Relaxed structures: P21/c SrBiO3(011) on Pn-3m Cu2O(111)

1 cell of SrBiO3(011) on 2 of Cu2O(111), with [100] along [10-1]; the film is strained by +1.0% and −0.7% in the plane and −0.1% along its normal. The learned potential PET-MAD placed the film on the substrate, for up to three pairs of terminations. DFT then relaxed up to 6 Å on each side of the interface, with the rest of the substrate held and the rest of the film rigid, and the same atoms of each slab alone.

The interface (20 Bi, 72 Cu, 96 O and 20 Sr atoms), relaxed in r2SCAN+rVV10:
208
Lattice="5.996 0 0 0 10.3853 0 0 0 60.48" pbc="T T F"
O 2.999 1.243 7.202
O 0.001 6.436 7.202
Cu 1.519 0.443 7.856
Cu 4.487 0.474 7.872
Cu 2.973 2.923 7.868
Cu 4.517 5.636 7.856
Cu 1.489 5.667 7.872
Cu 5.971 8.116 7.868
Cu 0.066 2.376 8.085
Cu 3.064 7.569 8.085
O 2.997 4.707 8.358
O 5.995 9.9 8.358
O 5.98 3.453 9.647
O 2.982 8.646 9.647
Cu 3.002 4.97 10.197
Cu 5.988 5.177 10.226
Cu 0.004 10.162 10.197
Cu 2.99 10.37 10.226
Cu 1.473 2.617 10.319
Cu 4.5 2.603 10.313
Cu 1.502 7.796 10.313
Cu 4.471 7.809 10.319
O 2.985 1.713 10.833
O 5.983 6.906 10.833
O 0 0 12.031
O 2.998 5.193 12.031
Cu 0 1.731 12.643
Cu 2.998 1.731 12.643
Cu 1.499 4.327 12.643
Cu 4.497 4.327 12.643
Cu 0 6.923 12.643
Cu 2.998 6.923 12.643
Cu 1.499 9.52 12.643
Cu 4.497 9.52 12.643
O 0 3.462 13.255
O 2.998 8.654 13.255
O 2.998 1.731 14.479
O 0 6.923 14.479
Cu 1.499 0.865 15.091
Cu 4.497 0.865 15.091
Cu 0 3.462 15.091
Cu 2.998 3.462 15.091
Cu 1.499 6.058 15.091
Cu 4.497 6.058 15.091
Cu 0 8.654 15.091
Cu 2.998 8.654 15.091
O 0 0 15.703
O 2.998 5.193 15.703
O 0 3.462 16.927
O 2.998 8.654 16.927
Cu 0 0 17.539
Cu 2.998 0 17.539
Cu 1.499 2.596 17.539
Cu 4.497 2.596 17.539
Cu 0 5.193 17.539
Cu 2.998 5.193 17.539
Cu 1.499 7.789 17.539
Cu 4.497 7.789 17.539
O 2.998 1.731 18.151
O 0 6.923 18.151
O 0 0 19.375
O 2.998 5.193 19.375
Cu 0 1.731 19.987
Cu 2.998 1.731 19.987
Cu 1.499 4.327 19.987
Cu 4.497 4.327 19.987
Cu 0 6.923 19.987
Cu 2.998 6.923 19.987
Cu 1.499 9.52 19.987
Cu 4.497 9.52 19.987
O 0 3.462 20.599
O 2.998 8.654 20.599
O 2.998 1.731 21.823
O 0 6.923 21.823
Cu 1.499 0.865 22.435
Cu 4.497 0.865 22.435
Cu 0 3.462 22.435
Cu 2.998 3.462 22.435
Cu 1.499 6.058 22.435
Cu 4.497 6.058 22.435
Cu 0 8.654 22.435
Cu 2.998 8.654 22.435
O 0.001 -0.001 23.022
O 2.997 5.193 22.982
O 0.006 3.511 24.257
O 3.001 8.628 24.266
Cu 3.019 5.235 24.795
Cu 0 10.318 24.849
Cu 1.528 2.594 24.854
Cu 4.479 2.597 24.857
Cu 0.021 5.286 24.875
Cu 4.533 7.796 24.942
Cu 2.996 10.379 24.893
Cu 1.479 7.801 24.968
O 3.002 1.718 25.584
O 0.006 6.949 25.728
O 3.047 5.237 26.607
O 5.97 10.327 26.679
Cu 0.015 1.771 26.873
Cu 1.416 4.361 26.892
Cu 4.707 4.392 26.911
Cu 3.022 7.019 27.062
Cu 4.438 9.444 27.194
Cu 1.521 9.504 27.197
Cu 3.249 1.419 27.443
Cu 5.695 7.038 27.632
O 0.068 3.416 27.688
O 2.953 8.641 27.888
O 3.737 1.457 29.215
Bi 3.059 4.09 29.226
O 5.321 7.208 29.422
Sr 5.981 2.157 29.884
O 1.969 5.716 30.147
Sr 2.892 8.03 30.219
O 1.305 0.035 30.486
O 4.746 4.391 30.491
O 2.119 3.008 30.781
Bi 0.013 6.089 31.086
Bi 2.915 1.046 31.24
O 4.739 1.77 31.984
O 3.661 9.568 32.021
O 1.202 7.563 32.205
O 4.342 6.709 32.321
Sr 2.979 4.624 32.46
Sr 0.078 9.798 32.636
O 0.537 4.773 32.664
O 1.817 1.442 33.012
Bi 3.024 8.039 33.625
Bi 0.009 2.733 33.653
O 4.138 3.93 34.445
Sr 5.939 6.07 34.677
O 5.385 0.823 34.767
O 1.738 9.403 34.946
O 4.886 8.346 35.01
Sr 2.945 1.23 35.164
O 2.389 6.316 35.186
O 1.283 3.531 35.457
Bi 3.014 4.546 36.156
Bi 0.018 9.739 36.155
O 4.747 5.564 36.854
O 3.643 2.782 37.132
Sr 3.085 7.86 37.15
O 1.148 0.751 37.292
O 4.287 10.076 37.356
Sr 0.09 3.023 37.634
O 0.647 8.279 37.551
O 1.89 5.161 37.866
Bi 3.016 1.132 38.635
Bi 0.015 6.323 38.637
O 4.138 7.488 39.404
Sr 5.939 9.628 39.636
O 5.385 4.381 39.725
O 1.738 2.576 39.905
O 4.886 1.519 39.969
Sr 2.945 4.788 40.123
O 2.389 9.874 40.144
O 1.283 7.088 40.415
Bi 0.018 2.912 41.114
Bi 3.014 8.104 41.115
O 4.747 9.121 41.813
Sr 3.085 1.033 42.108
O 3.643 6.34 42.091
O 4.287 3.249 42.315
O 1.148 4.309 42.25
O 0.647 1.451 42.51
Sr 0.09 6.581 42.593
O 1.89 8.719 42.825
Bi 3.016 4.69 43.594
Bi 0.015 9.881 43.596
O 4.138 0.661 44.363
Sr 5.939 2.801 44.595
O 5.385 7.939 44.684
O 4.886 5.077 44.928
O 1.739 6.133 44.864
O 2.389 3.047 45.103
Sr 2.945 8.346 45.081
O 1.283 0.261 45.374
Bi 3.014 1.276 46.074
Bi 0.018 6.47 46.073
O 4.747 2.294 46.772
O 3.644 9.897 47.05
Sr 3.085 4.591 47.067
O 1.148 7.867 47.209
O 4.287 6.807 47.274
O 0.647 5.009 47.469
Sr 0.09 10.139 47.552
O 1.89 1.891 47.784
Bi 0.055 3.036 48.536
Bi 2.992 8.246 48.484
O 4.22 4.442 49.409
Sr 5.857 6.415 49.554
O 5.465 1.222 49.713
O 4.867 8.687 49.778
O 1.703 9.593 49.765
O 2.284 6.593 50.108
Sr 2.984 1.469 50.307
O 1.392 3.595 50.275
Bi 2.922 4.857 51.036
Bi 0 9.977 51.027
Sr 2.965 8.528 51.821
O 4.333 6.341 51.929
O 4.34 0.093 52.07
O 1.333 0.719 52.063
O 3.697 3.316 52.069
Sr 0.069 2.78 52.224
O 0.593 8.179 52.252
O 1.2 5.129 52.568
Bi 5.897 6.548 53.296

The strained slab of P21/c SrBiO3(011) alone (20 Bi, 60 O and 20 Sr atoms), relaxed in r2SCAN+rVV10:
100
Lattice="5.996 0 0 0 10.3853 0 0 0 38.4" pbc="T T F"
Bi 3.098 4.49 7.053
O 4.086 0.415 7.688
O 5.213 7.366 7.805
Sr 5.926 2.019 7.974
O 2.292 2.944 8.194
O 4.821 4.419 8.218
O 2.063 5.886 8.163
Sr 2.975 8.316 8.224
O 1.272 0.082 8.652
Bi 5.993 6.165 9.19
Bi 2.988 1.009 9.283
O 4.694 2.018 10.071
O 1.184 7.59 10.259
O 3.605 9.603 10.296
Sr 3.057 4.322 10.352
O 0.607 4.705 10.556
O 4.377 6.481 10.564
Sr 0.057 9.766 10.706
O 1.927 1.771 10.944
Bi 3.021 7.932 11.694
Bi 5.99 2.752 11.76
O 4.139 3.918 12.497
Sr 5.941 6.058 12.729
O 5.386 0.811 12.818
O 1.74 9.391 12.998
O 4.887 8.334 13.062
Sr 2.946 1.218 13.216
O 2.391 6.304 13.237
O 1.284 3.518 13.508
Bi 3.016 4.534 14.208
Bi 0.019 9.727 14.207
O 4.748 5.551 14.906
O 3.645 2.769 15.184
Sr 3.086 7.848 15.201
O 1.15 0.739 15.343
O 4.288 10.064 15.408
O 0.648 8.266 15.603
Sr 0.091 3.011 15.686
O 1.892 5.148 15.918
Bi 3.017 1.12 16.687
Bi 0.017 6.311 16.688
O 4.139 7.476 17.456
Sr 5.941 9.616 17.687
O 5.386 4.368 17.777
O 4.887 1.506 18.021
O 1.74 2.563 17.956
Sr 2.946 4.776 18.174
O 2.391 9.862 18.196
O 1.284 7.076 18.467
Bi 0.019 2.899 19.166
Bi 3.016 8.091 19.167
O 4.748 9.109 19.865
O 3.645 6.327 20.143
Sr 3.086 1.02 20.16
O 1.15 4.297 20.302
O 4.288 3.237 20.367
O 0.648 1.439 20.562
Sr 0.091 6.569 20.644
O 1.892 8.706 20.877
Bi 3.017 4.678 21.646
Bi 0.017 9.869 21.647
O 4.139 0.648 22.414
Sr 5.941 2.788 22.646
O 5.386 7.926 22.736
O 1.74 6.121 22.915
O 4.887 5.064 22.98
Sr 2.946 8.333 23.133
O 2.391 3.034 23.155
O 1.284 0.249 23.426
Bi 3.016 1.264 24.125
Bi 0.019 6.457 24.124
O 4.748 2.282 24.823
Sr 3.086 4.578 25.119
O 3.645 9.885 25.102
O 4.288 6.795 25.326
O 1.15 7.854 25.261
O 0.648 4.997 25.52
Sr 0.091 10.127 25.603
O 1.892 1.879 25.836
Bi 2.993 8.234 26.536
Bi 0.056 3.023 26.588
O 4.222 4.43 27.461
Sr 5.858 6.402 27.605
O 5.466 1.21 27.765
O 4.868 8.674 27.829
O 1.705 9.581 27.817
O 2.286 6.581 28.16
O 1.394 3.583 28.327
Sr 2.985 1.456 28.358
Bi 2.923 4.844 29.088
Bi 0.001 9.964 29.078
Sr 2.966 8.516 29.872
O 4.334 6.328 29.981
O 4.341 0.081 30.121
O 1.335 0.706 30.115
O 3.699 3.303 30.121
Sr 0.07 2.768 30.276
O 0.595 8.166 30.304
O 1.201 5.117 30.62
Bi 5.899 6.535 31.348
